Relaxed structures: Na3Cl2Br

Films of Na3Cl2Br with (11-20) faces were cut to different thicknesses. Each has the bulk's composition, and bare surfaces. Indices refer to the conventional cell of the ordered crystal (P-6m2). The in-plane lattice was held at the bulk's, and all atoms relaxed.

Na3Cl2Br (P-6m2), relaxed in PBE (GPAW):
{"group": "P-6m2", "cell": {"a": 4.009, "c": 10.64}, "sites": [["Br", "1a", 0, 0, 0], ["Cl", "2h", "1/3", "2/3", 0.3323], ["Na", "1f", "2/3", "1/3", 0.5], ["Na", "2i", "2/3", "1/3", 0.1733]]}

The (11-20) surface of Na3Cl2Br (P-6m2), 4.0 Å film, relaxed in PBE (GPAW):
12
Lattice="10.6396 0 0 0 6.9431 0 0 0 15.0043" pbc="T T F"
Br 0 3.86 6.162
Cl 3.504 0.758 6.615
Cl 7.136 0.758 6.615
Na 5.32 2.681 7.091
Na 1.77 5.807 7.173
Na 8.87 5.807 7.173
Na 1.77 2.336 7.831
Na 8.87 2.336 7.831
Na 5.32 6.152 7.913
Cl 3.504 4.23 8.39
Cl 7.136 4.23 8.39
Br 0 0.389 8.842

The (11-20) surface of Na3Cl2Br (P-6m2), 6.0 Å film, relaxed in PBE (GPAW):
18
Lattice="10.6396 0 0 0 6.9431 0 0 0 17.0086" pbc="T T F"
Br 0 3.689 6.328
Cl 3.442 0.946 6.595
Cl 7.197 0.946 6.595
Na 1.819 5.791 6.704
Na 8.82 5.791 6.704
Na 5.32 6.042 6.811
Br 0 0.139 8.504
Na 5.32 2.157 8.504
Na 1.831 2.357 8.504
Na 8.809 2.357 8.504
Cl 3.573 4.534 8.504
Cl 7.067 4.534 8.504
Na 5.32 6.042 10.198
Na 1.819 5.791 10.304
Na 8.82 5.791 10.304
Cl 3.442 0.946 10.413
Cl 7.197 0.946 10.413
Br 0 3.689 10.68

The (11-20) surface of Na3Cl2Br (P-6m2), 8.0 Å film, relaxed in PBE (GPAW):
24
Lattice="10.6396 0 0 0 6.9431 0 0 0 19.0129" pbc="T T F"
Br 0 3.714 6.188
Cl 3.448 0.932 6.574
Cl 7.192 0.932 6.574
Na 1.811 5.784 6.825
Na 8.828 5.784 6.825
Na 5.32 6.048 7.103
Na 5.32 2.312 8.124
Na 1.792 2.372 8.194
Na 8.848 2.372 8.194
Cl 3.541 4.491 8.5
Cl 7.099 4.491 8.5
Br 0 0.111 8.638
Br 0 3.583 10.375
Cl 3.541 1.02 10.513
Cl 7.099 1.02 10.513
Na 1.792 5.844 10.819
Na 8.848 5.844 10.819
Na 5.32 5.784 10.889
Na 5.32 2.577 11.91
Na 1.811 2.313 12.188
Na 8.828 2.313 12.188
Cl 3.448 4.403 12.439
Cl 7.192 4.403 12.439
Br 0 0.242 12.825
